Relaxed structures from a DFT study of Ir on Pt's site in free-standing monolayer 1T-PtSe2

They can include metastable forms and reference structures, such as a clean host or a free molecule. Learned potentials proposed many of the starting structures, and made any amorphous part.

A slab (IrPt24Se50, net moment 1 μB), relaxed in HSE06:
75
Lattice="18.4601 0 0 -9.23 15.9869 0 0 0 19" pbc="T T F"
Se 16.632 1.132 8.131
Se 1.786 1.043 8.232
Se 5.529 1.06 8.206
Se 9.249 1.057 8.207
Se 12.967 1.063 8.199
Se 3.68 4.25 8.204
Se 7.377 4.247 8.209
Se -0.004 4.279 8.187
Se 11.071 4.257 8.198
Se 14.743 4.297 8.168
Se 5.529 7.445 8.2
Se -1.858 7.476 8.192
Se 1.839 7.464 8.198
Se 9.217 7.45 8.202
Se 12.903 7.472 8.193
Se 7.366 10.641 8.207
Se -3.708 10.666 8.191
Se -0.005 10.666 8.193
Se 3.689 10.66 8.207
Se 11.056 10.658 8.199
Se 5.557 13.849 8.209
Se 9.171 13.847 8.209
Se -5.567 13.86 8.196
Se -1.85 13.86 8.192
Se 1.863 13.857 8.195
Pt 3.661 0 9.5
Pt 7.384 0 9.5
Pt 11.113 0 9.5
Pt 14.824 0 9.5
Ir 18.339 0 9.5
Pt -1.862 3.228 9.466
Pt 1.816 3.189 9.501
Pt 5.523 3.187 9.511
Pt 9.231 3.189 9.507
Pt 12.93 3.2 9.489
Pt -0.012 6.405 9.495
Pt 3.677 6.385 9.502
Pt 7.373 6.381 9.506
Pt 11.068 6.392 9.5
Pt 14.754 6.414 9.491
Pt -1.857 9.606 9.494
Pt 1.838 9.595 9.5
Pt 5.524 9.573 9.508
Pt 9.218 9.582 9.505
Pt 12.907 9.602 9.498
Pt -3.707 12.8 9.489
Pt 0.001 12.797 9.493
Pt 3.7 12.787 9.511
Pt 7.368 12.759 9.534
Pt 11.046 12.798 9.499
Se -0.059 2.14 10.791
Se 3.663 2.127 10.804
Se 7.38 2.127 10.808
Se 11.093 2.13 10.805
Se 14.787 2.138 10.791
Se -1.864 5.346 10.793
Se 1.826 5.329 10.8
Se 5.522 5.321 10.808
Se 9.225 5.321 10.807
Se 12.919 5.327 10.793
Se -3.701 8.542 10.8
Se -0.013 8.537 10.798
Se 3.673 8.515 10.807
Se 7.372 8.511 10.808
Se 11.069 8.523 10.802
Se -5.55 11.737 10.795
Se -1.853 11.74 10.791
Se 1.841 11.73 10.802
Se 5.513 11.69 10.832
Se 9.226 11.708 10.813
Se -7.444 14.944 10.767
Se -3.701 14.927 10.794
Se 0.019 14.93 10.793
Se 3.737 14.923 10.802
Se 7.402 14.855 10.869

A slab (IrPt24Se50, charge -1), relaxed in HSE06:
75
Lattice="18.4601 0 0 -9.23 15.9869 0 0 0 19" pbc="T T F"
Se 1.838 1.064 8.215
Se 5.545 1.075 8.198
Se 9.226 1.076 8.201
Se 12.907 1.075 8.199
Se 16.611 1.066 8.215
Se -0.005 4.255 8.203
Se 3.701 4.268 8.198
Se 7.384 4.265 8.214
Se 11.068 4.266 8.216
Se 14.75 4.269 8.201
Se -1.857 7.455 8.189
Se 1.847 7.455 8.187
Se 5.543 7.454 8.199
Se 9.226 7.455 8.214
Se 12.908 7.455 8.202
Se 7.382 10.642 8.196
Se 11.07 10.644 8.198
Se -3.704 10.656 8.188
Se -0.005 10.658 8.177
Se 3.695 10.655 8.185
Se -5.55 13.859 8.201
Se -1.852 13.863 8.187
Se 1.843 13.863 8.186
Se 5.541 13.86 8.199
Se 9.226 13.858 8.213
Pt 3.688 0 9.5
Pt 7.382 0 9.5
Pt 11.069 0 9.5
Pt 14.763 0 9.5
Ir 18.454 0 9.499
Pt 1.841 3.197 9.501
Pt 5.532 3.196 9.51
Pt 9.226 3.197 9.516
Pt 12.919 3.196 9.512
Pt 16.609 3.198 9.503
Pt -0.004 6.394 9.491
Pt 3.689 6.396 9.499
Pt 7.38 6.394 9.516
Pt 11.072 6.395 9.517
Pt 14.762 6.397 9.502
Pt -1.85 9.592 9.485
Pt 1.842 9.592 9.482
Pt 5.532 9.59 9.498
Pt 9.226 9.593 9.509
Pt 12.919 9.591 9.501
Pt -3.698 12.79 9.49
Pt -0.004 12.79 9.484
Pt 3.689 12.79 9.488
Pt 7.379 12.788 9.498
Pt 11.072 12.789 9.5
Se -0.004 2.128 10.787
Se 3.68 2.127 10.799
Se 7.378 2.124 10.812
Se 11.073 2.124 10.813
Se 14.771 2.127 10.801
Se -1.848 5.345 10.805
Se 1.84 5.343 10.802
Se 5.526 5.331 10.812
Se 9.225 5.329 10.823
Se 12.924 5.331 10.815
Se -3.687 8.533 10.801
Se -0.003 8.532 10.786
Se 3.679 8.532 10.798
Se 7.374 8.531 10.811
Se 11.077 8.532 10.813
Se -5.528 11.719 10.803
Se -1.845 11.722 10.786
Se 1.838 11.721 10.784
Se 5.519 11.718 10.799
Se 9.225 11.732 10.798
Se -7.392 14.923 10.785
Se -3.685 14.912 10.802
Se -0.004 14.91 10.799
Se 3.677 14.911 10.801
Se 7.382 14.921 10.785

A slab (IrPt24Se50, charge +1, net moment 2 μB), relaxed in rev-vdW-DF2:
75
Lattice="18.5935 0 0 -9.2967 16.1024 0 0 0 19" pbc="T T F"
Se 16.696 1.095 8.121
Se 1.804 1.083 8.217
Se 5.572 1.073 8.213
Se 9.297 1.066 8.221
Se 13.006 1.077 8.184
Se 0.002 4.299 8.196
Se 3.718 4.288 8.211
Se 7.436 4.287 8.215
Se 11.149 4.298 8.208
Se 14.868 4.3 8.184
Se -1.854 7.513 8.208
Se 1.856 7.511 8.21
Se 5.582 7.512 8.201
Se 9.302 7.519 8.216
Se 13.022 7.518 8.221
Se -3.727 10.739 8.205
Se -0.008 10.74 8.204
Se 3.719 10.739 8.209
Se 7.442 10.739 8.211
Se 11.154 10.741 8.213
Se -5.609 13.974 8.198
Se -1.867 13.96 8.205
Se 1.863 13.952 8.208
Se 5.574 13.951 8.195
Se 9.26 13.999 8.218
Pt 3.685 0.017 9.526
Pt 7.43 -0.001 9.542
Pt 14.875 -0.001 9.504
Ir 18.464 0.076 9.503
Pt -1.859 3.22 9.505
Pt 1.847 3.227 9.546
Pt 5.574 3.218 9.542
Pt 9.298 3.218 9.541
Pt 13.02 3.218 9.512
Pt -3.708 6.428 9.535
Pt 0.006 6.441 9.543
Pt 3.721 6.44 9.53
Pt 7.44 6.439 9.533
Pt 11.159 6.442 9.541
Pt -5.581 9.668 9.542
Pt -1.865 9.666 9.533
Pt 1.855 9.664 9.527
Pt 5.58 9.66 9.53
Pt 9.297 9.667 9.542
Pt -3.741 12.895 9.518
Pt -0.007 12.884 9.533
Pt 3.721 12.877 9.542
Pt 7.425 12.89 9.545
Pt 11.125 12.903 9.526
Pt 1.876 16.099 9.535
Se 14.889 2.138 10.845
Se -5.597 11.826 10.848
Se -3.743 15.037 10.848
Se -7.516 15.075 10.809
Se 7.436 2.148 10.868
Se 11.173 2.148 10.858
Se -0.004 2.154 10.879
Se 3.707 2.151 10.865
Se -1.846 5.358 10.863
Se 1.868 5.38 10.872
Se 5.579 5.37 10.861
Se 9.298 5.367 10.864
Se 13.023 5.352 10.858
Se -3.719 8.582 10.86
Se -0.004 8.595 10.858
Se 3.717 8.589 10.85
Se 7.435 8.587 10.861
Se 11.155 8.59 10.867
Se -1.881 11.821 10.85
Se 1.851 11.808 10.858
Se 5.571 11.795 10.872
Se 9.287 11.817 10.864
Se 0.005 15.032 10.861
Se 3.734 15.022 10.862
Se 7.429 15.03 10.878

A slab (IrPt24Se50, net moment 1 μB), relaxed in rev-vdW-DF2:
75
Lattice="18.5935 0 0 -9.2967 16.1024 0 0 0 19" pbc="T T F"
Se 16.755 1.122 8.136
Se 1.815 1.047 8.202
Se 5.578 1.07 8.179
Se 9.315 1.069 8.183
Se 13.047 1.08 8.173
Se -0.003 4.301 8.168
Se 3.717 4.281 8.178
Se 7.437 4.281 8.186
Se 11.154 4.292 8.18
Se 14.856 4.325 8.154
Se -1.867 7.525 8.17
Se 1.856 7.511 8.171
Se 5.576 7.498 8.173
Se 9.291 7.505 8.182
Se 13.002 7.524 8.175
Se -3.729 10.742 8.167
Se -0.002 10.742 8.163
Se 3.721 10.734 8.174
Se 7.426 10.718 8.176
Se 11.144 10.737 8.177
Se -5.598 13.96 8.174
Se -1.859 13.961 8.165
Se 1.878 13.959 8.165
Se 5.596 13.955 8.177
Se 9.254 13.958 8.189
Pt 3.702 0 9.5
Pt 7.442 0 9.498
Pt 11.192 0 9.498
Pt 14.918 0 9.499
Ir 18.506 -0.001 9.5
Pt -1.874 3.244 9.477
Pt 1.839 3.21 9.496
Pt 5.57 3.211 9.51
Pt 9.302 3.214 9.509
Pt 13.026 3.224 9.494
Pt -0.007 6.446 9.496
Pt 3.71 6.43 9.499
Pt 7.433 6.429 9.506
Pt 11.153 6.44 9.506
Pt -3.727 6.459 9.497
Pt 5.569 9.644 9.501
Pt -1.864 9.673 9.492
Pt 1.856 9.662 9.491
Pt 9.29 9.657 9.503
Pt 13.007 9.672 9.5
Pt -3.726 12.891 9.489
Pt 0.005 12.888 9.488
Pt 3.729 12.879 9.502
Pt 7.423 12.859 9.521
Pt 11.136 12.892 9.503
Se -0.045 2.144 10.81
Se 3.698 2.142 10.825
Se 7.438 2.142 10.832
Se 11.175 2.144 10.832
Se 14.892 2.148 10.821
Se -1.871 5.385 10.822
Se 1.846 5.365 10.822
Se 5.568 5.36 10.831
Se 9.295 5.36 10.834
Se 13.018 5.368 10.824
Se -3.721 8.604 10.825
Se -0.006 8.598 10.816
Se 3.705 8.578 10.823
Se 7.429 8.577 10.828
Se 11.153 8.59 10.827
Se -5.578 11.82 10.821
Se -1.859 11.822 10.812
Se 1.858 11.811 10.817
Se 5.559 11.778 10.843
Se 9.294 11.801 10.832
Se -3.718 15.032 10.82
Se 0.019 15.034 10.814
Se 3.75 15.022 10.823
Se -7.481 15.054 10.798
Se 7.457 14.98 10.864

A slab (IrPt24Se50, charge -1), relaxed in rev-vdW-DF2:
75
Lattice="18.5935 0 0 -9.2967 16.1024 0 0 0 19" pbc="T T F"
Se 1.852 1.07 8.19
Se 5.59 1.082 8.174
Se 9.297 1.083 8.176
Se 13.004 1.082 8.174
Se 16.742 1.07 8.191
Se 0 4.287 8.176
Se 3.732 4.299 8.174
Se 7.442 4.296 8.189
Se 11.152 4.296 8.189
Se 14.862 4.299 8.174
Se -1.864 7.51 8.166
Se 1.864 7.51 8.166
Se 5.586 7.509 8.176
Se 9.297 7.51 8.189
Se 13.007 7.51 8.176
Se -3.725 10.733 8.166
Se 0 10.735 8.157
Se 3.725 10.733 8.165
Se 7.439 10.721 8.174
Se 11.154 10.721 8.174
Se -5.584 13.959 8.176
Se -1.86 13.962 8.166
Se 1.86 13.962 8.165
Se 5.585 13.96 8.176
Se 9.297 13.965 8.19
Ir 0 0.001 9.495
Pt 3.72 0 9.499
Pt 7.44 0 9.5
Pt 11.154 0 9.5
Pt 14.874 0 9.499
Pt -1.86 3.221 9.499
Pt 1.86 3.221 9.499
Pt 5.577 3.22 9.509
Pt 9.297 3.221 9.514
Pt 13.017 3.22 9.508
Pt -3.72 6.443 9.5
Pt 0 6.439 9.491
Pt 3.72 6.443 9.5
Pt 7.438 6.441 9.514
Pt 11.156 6.441 9.514
Pt -5.577 9.659 9.5
Pt -1.859 9.662 9.486
Pt 1.859 9.662 9.486
Pt 5.577 9.659 9.5
Pt 9.297 9.664 9.508
Pt -7.437 12.882 9.498
Pt -3.72 12.883 9.491
Pt 0 12.882 9.486
Pt 3.72 12.883 9.49
Pt 7.437 12.882 9.498
Se 0 2.135 10.804
Se 3.712 2.143 10.822
Se 7.436 2.14 10.834
Se 11.157 2.14 10.834
Se 14.881 2.143 10.822
Se -1.857 5.381 10.825
Se 1.857 5.381 10.825
Se 5.572 5.37 10.834
Se 9.297 5.368 10.843
Se 13.022 5.37 10.834
Se -3.71 8.593 10.824
Se 0 8.593 10.811
Se 3.71 8.593 10.824
Se 7.432 8.593 10.834
Se 11.161 8.593 10.834
Se -5.565 11.804 10.825
Se -1.855 11.806 10.811
Se 1.856 11.806 10.811
Se 5.566 11.804 10.824
Se 9.297 11.817 10.822
Se -7.448 15.035 10.804
Se -3.708 15.02 10.825
Se 0 15.019 10.824
Se 3.708 15.02 10.825
Se 7.448 15.036 10.804
